Relaxed structures: I4/mmm TiAl3(001) on P4mm BaTiO3(110)

6 cells of TiAl3(001) on 4 of BaTiO3(110), with [110] along [1-10]; the film is strained by +4.2% and −0.2% in the plane and −0.8% along its normal. The learned potential PET-MAD placed the film on the substrate, for up to three pairs of terminations. DFT then relaxed up to 6 Å on each side of the interface, with the rest of the substrate held and the rest of the film rigid, and the same atoms of each slab alone.

The strained slab of I4/mmm TiAl3(001) alone (54 Al and 18 Ti atoms), relaxed in r2SCAN+rVV10:
72
Lattice="0 5.6231 0 -16.1516 0 0 0 0 24" pbc="T T F"
Al -10.779 1.012 6.747
Al -5.396 1.008 6.747
Al -0.012 1.007 6.747
Al -13.471 3.831 6.746
Al -8.088 3.83 6.746
Al -2.704 3.831 6.746
Ti -13.471 1.022 6.806
Ti -8.088 1.021 6.806
Ti -2.704 1.023 6.806
Ti -10.779 3.82 6.806
Ti -5.395 3.817 6.806
Ti -0.011 3.815 6.806
Al -14.818 2.419 8.882
Al -12.126 2.421 8.883
Al -9.434 2.421 8.882
Al -6.742 2.42 8.883
Al -4.05 2.419 8.882
Al -1.358 2.42 8.883
Al -14.817 5.231 8.884
Al -12.125 5.232 8.883
Al -9.433 5.232 8.885
Al -6.742 5.231 8.883
Al -4.05 5.231 8.884
Al -1.358 5.231 8.883
Al -13.472 1.015 10.978
Ti -10.779 1.014 11.034
Al -8.088 1.015 10.978
Ti -5.395 1.013 11.034
Al -2.704 1.015 10.978
Ti -0.012 1.013 11.034
Ti -13.471 3.827 11.034
Al -10.78 3.825 10.978
Ti -8.088 3.826 11.034
Al -5.396 3.825 10.978
Ti -2.704 3.827 11.034
Al -0.012 3.824 10.978
Al -14.815 2.42 13.13
Al -12.127 2.422 13.131
Al -9.431 2.42 13.13
Al -6.744 2.422 13.131
Al -4.047 2.42 13.13
Al -1.36 2.422 13.131
Al -14.819 5.234 13.131
Al -12.123 5.232 13.13
Al -9.436 5.234 13.131
Al -6.739 5.232 13.13
Al -4.052 5.234 13.131
Al -1.355 5.232 13.13
Al -10.78 1.014 15.194
Al -5.396 1.014 15.194
Al -0.013 1.014 15.194
Al -13.472 3.826 15.194
Al -8.088 3.826 15.194
Al -2.705 3.826 15.194
Ti -13.472 1.012 15.263
Ti -8.088 1.012 15.263
Ti -2.704 1.012 15.263
Ti -10.78 3.823 15.263
Ti -5.396 3.823 15.263
Ti -0.012 3.823 15.263
Al -14.818 2.424 17.266
Al -12.126 2.421 17.265
Al -9.434 2.424 17.266
Al -6.742 2.421 17.265
Al -4.05 2.424 17.266
Al -1.358 2.421 17.265
Al -14.818 5.232 17.265
Al -12.126 5.236 17.266
Al -9.434 5.232 17.265
Al -6.742 5.236 17.266
Al -4.05 5.232 17.265
Al -1.358 5.236 17.266

The interface (54 Al, 28 Ba, 84 O and 46 Ti atoms), relaxed in r2SCAN+rVV10:
212
Lattice="0 5.6231 0 -16.1516 0 0 0 0 44.8" pbc="T T F"
O -14.178 1.396 6.587
O -10.14 1.396 6.587
O -6.103 1.396 6.587
O -2.065 1.396 6.587
Ba -12.116 5.618 7.609
Ba -8.078 5.618 7.609
Ba -4.04 5.618 7.609
Ba -0.002 5.618 7.609
O -12.187 2.929 7.77
O -8.149 2.929 7.77
O -4.111 2.929 7.77
O -0.073 2.929 7.77
Ti -14.093 2.592 7.851
Ti -10.055 2.592 7.851
Ti -6.017 2.592 7.851
Ti -1.979 2.592 7.851
O -14.195 4.353 9.094
O -10.158 4.353 9.094
O -6.12 4.353 9.094
O -2.082 4.353 9.094
O -14.167 1.456 9.258
O -10.129 1.456 9.258
O -6.091 1.456 9.258
O -2.053 1.456 9.258
Ba -16.135 2.79 10.607
Ba -12.098 2.79 10.607
Ba -8.06 2.79 10.607
Ba -4.022 2.79 10.607
Ti -14.048 5.542 10.564
Ti -10.01 5.542 10.564
Ti -5.972 5.542 10.564
Ti -1.935 5.542 10.564
O -12.204 5.612 10.562
O -8.167 5.612 10.562
O -4.129 5.612 10.562
O -0.091 5.612 10.562
O -14.177 1.406 11.99
O -10.139 1.406 11.99
O -6.101 1.406 11.99
O -2.063 1.406 11.99
O -14.177 4.217 11.99
O -10.139 4.217 11.99
O -6.101 4.217 11.99
O -2.063 4.217 11.99
Ba -16.139 0 13.395
Ba -12.101 0 13.395
Ba -8.063 0 13.395
Ba -4.025 0 13.395
Ti -14.064 2.812 13.395
O -12.198 2.812 13.395
Ti -10.026 2.812 13.395
O -8.161 2.812 13.395
Ti -5.989 2.812 13.395
O -4.123 2.812 13.395
Ti -1.951 2.812 13.395
O -0.085 2.812 13.395
O -14.177 1.406 14.801
O -10.139 1.406 14.801
O -6.101 1.406 14.801
O -2.063 1.406 14.801
O -14.177 4.217 14.801
O -10.139 4.217 14.801
O -6.101 4.217 14.801
O -2.063 4.217 14.801
Ti -14.064 0 16.207
O -12.198 0 16.207
Ti -10.026 0 16.207
O -8.161 0 16.207
Ti -5.989 0 16.207
O -4.123 0 16.207
Ti -1.951 0 16.207
O -0.085 0 16.207
Ba -16.139 2.812 16.207
Ba -12.101 2.812 16.207
Ba -8.063 2.812 16.207
Ba -4.025 2.812 16.207
O -14.177 1.406 17.613
O -10.139 1.406 17.613
O -6.101 1.406 17.613
O -2.063 1.406 17.613
O -14.177 4.217 17.613
O -10.139 4.217 17.613
O -6.101 4.217 17.613
O -2.063 4.217 17.613
Ba -16.139 0 19.019
Ba -12.101 0 19.019
Ba -8.063 0 19.019
Ba -4.025 0 19.019
Ti -14.064 2.812 19.019
O -12.198 2.812 19.019
Ti -10.026 2.812 19.019
O -8.161 2.812 19.019
Ti -5.989 2.812 19.019
O -4.123 2.812 19.019
Ti -1.951 2.812 19.019
O -0.085 2.812 19.019
O -14.176 1.404 20.438
O -6.104 1.405 20.437
O -10.139 1.41 20.478
O -2.063 1.417 20.481
O -14.166 4.218 20.48
O -10.129 4.223 20.482
O -6.092 4.218 20.477
O -2.052 4.229 20.483
Ti -14.078 0 21.799
Ti -1.973 0.001 21.806
Ba -12.1 2.828 21.812
Ba -8.068 2.831 21.817
Ba -4.018 2.832 21.826
Ba 0 2.836 21.828
Ti -10.047 5.621 21.8
Ti -6.004 5.622 21.799
O -12.187 0.015 21.872
O -8.164 0.015 21.873
O -4.111 0.016 21.862
O -0.086 0.019 21.866
O -14.182 1.506 23.19
O -6.1 1.505 23.189
O -10.149 1.417 23.33
O -2.071 1.45 23.349
O -14.189 4.347 23.363
O -10.157 4.275 23.376
O -6.124 4.348 23.355
O -2.075 4.288 23.378
Ti -14.025 2.76 24.542
Ti -5.969 2.759 24.546
Ba -16.137 0.057 24.633
Ba -4.058 0.051 24.642
Ti -10.026 2.783 24.567
Ti -1.941 2.814 24.618
O -12.185 2.872 24.605
O -8.207 2.866 24.629
O -4.134 2.897 24.643
Ba -12.136 0.035 24.672
Ba -8.06 0.034 24.661
O -0.12 2.893 24.675
O -14.19 1.464 25.876
O -6.13 1.46 25.877
O -10.173 1.668 26.302
O -2.092 1.658 26.325
Al -14.227 1.569 27.642
Al -6.109 1.571 27.643
Al -3.356 1.547 27.734
Al -0.822 1.539 27.733
Al -11.432 1.705 27.729
Al -8.9 1.7 27.724
Al -14.208 4.359 27.658
Al -6.113 4.358 27.655
Al -0.768 4.427 27.746
Al -11.472 4.41 27.781
Al -8.851 4.41 27.771
Al -3.402 4.423 27.755
Ti -12.851 0.236 29.644
Ti -7.476 0.234 29.643
Al -15.54 0.146 29.743
Al -4.788 0.147 29.741
Ti -15.558 2.957 29.665
Al -7.454 3.041 29.747
Ti -4.768 2.958 29.667
Al -10.162 0.221 29.781
Ti -2.088 0.197 29.802
Al -12.873 3.042 29.752
Ti -10.163 3.015 29.784
Al -2.086 2.999 29.777
Al -14.202 1.599 31.811
Al -11.512 1.603 31.83
Al -8.813 1.603 31.83
Al -6.124 1.598 31.81
Al -3.437 1.602 31.832
Al -0.738 1.601 31.831
Al -14.204 4.412 31.821
Al -11.512 4.431 31.834
Al -8.813 4.431 31.833
Al -6.123 4.412 31.821
Al -3.435 4.396 31.84
Al -0.74 4.396 31.839
Ti -15.546 0.195 33.925
Ti -10.162 0.195 33.925
Ti -4.779 0.195 33.925
Ti -12.854 3.007 33.925
Ti -7.47 3.007 33.925
Ti -2.087 3.007 33.925
Al -12.857 0.197 33.989
Al -7.473 0.197 33.989
Al -2.09 0.197 33.989
Al -15.549 3.008 33.989
Al -10.165 3.008 33.989
Al -4.782 3.008 33.989
Al -14.204 1.603 36.117
Al -11.511 1.6 36.116
Al -8.82 1.603 36.117
Al -6.127 1.6 36.116
Al -3.436 1.603 36.117
Al -0.743 1.6 36.116
Al -14.203 4.412 36.116
Al -11.512 4.415 36.117
Al -8.819 4.412 36.116
Al -6.128 4.415 36.117
Al -3.435 4.412 36.116
Al -0.744 4.415 36.117
Ti -12.86 0.193 38.142
Ti -7.476 0.193 38.142
Ti -2.092 0.193 38.142
Ti -15.552 3.005 38.142
Ti -10.168 3.005 38.142
Ti -4.784 3.005 38.142
Al -15.552 0.193 38.249
Al -10.168 0.193 38.249
Al -4.784 0.193 38.249
Al -12.86 3.005 38.249
Al -7.476 3.005 38.249
Al -2.092 3.005 38.249

The strained slab of I4/mmm TiAl3(001) alone (54 Al and 18 Ti atoms), relaxed in r2SCAN+rVV10:
72
Lattice="0 5.6231 0 -16.1516 0 0 0 0 24" pbc="T T F"
Al -14.187 1.607 6.735
Al -11.495 1.606 6.735
Al -8.803 1.608 6.734
Al -6.111 1.606 6.735
Al -3.419 1.607 6.734
Al -0.728 1.607 6.735
Al -14.187 4.418 6.735
Al -11.495 4.418 6.734
Al -8.804 4.419 6.735
Al -6.112 4.418 6.735
Al -3.42 4.418 6.735
Al -0.728 4.419 6.734
Ti -12.841 0.201 8.712
Ti -7.458 0.201 8.712
Ti -2.074 0.201 8.712
Ti -15.534 3.013 8.712
Ti -10.15 3.013 8.712
Ti -4.766 3.013 8.712
Al -15.533 0.201 8.815
Al -10.149 0.201 8.815
Al -4.766 0.201 8.815
Al -12.841 3.013 8.815
Al -7.458 3.013 8.815
Al -2.074 3.013 8.815
Al -14.188 1.607 10.85
Al -8.804 1.607 10.85
Al -3.42 1.607 10.85
Al -0.728 1.607 10.85
Al -11.496 4.419 10.85
Al -6.112 4.419 10.85
Al -0.728 4.419 10.85
Al -11.496 1.607 10.85
Al -6.112 1.607 10.85
Al -14.188 4.418 10.85
Al -8.804 4.418 10.85
Al -3.42 4.418 10.85
Ti -15.533 0.201 12.942
Ti -10.149 0.201 12.942
Ti -4.765 0.201 12.942
Ti -12.841 3.012 12.942
Ti -7.457 3.012 12.942
Ti -2.073 3.012 12.942
Al -12.844 0.202 13.005
Al -7.46 0.202 13.005
Al -2.076 0.202 13.005
Al -15.536 3.014 13.005
Al -10.152 3.014 13.005
Al -4.768 3.014 13.005
Al -14.191 1.609 15.134
Al -11.498 1.606 15.133
Al -8.807 1.609 15.134
Al -6.114 1.606 15.133
Al -3.423 1.609 15.134
Al -0.73 1.606 15.133
Al -14.19 4.418 15.133
Al -11.499 4.42 15.134
Al -8.806 4.418 15.133
Al -6.115 4.42 15.134
Al -3.422 4.418 15.133
Al -0.731 4.42 15.134
Ti -12.847 0.199 17.159
Ti -7.463 0.199 17.159
Ti -2.079 0.199 17.159
Ti -15.539 3.011 17.159
Ti -10.155 3.011 17.159
Ti -4.771 3.011 17.159
Al -15.539 0.199 17.266
Al -10.155 0.199 17.266
Al -4.771 0.199 17.266
Al -12.847 3.011 17.266
Al -7.463 3.011 17.266
Al -2.079 3.011 17.266
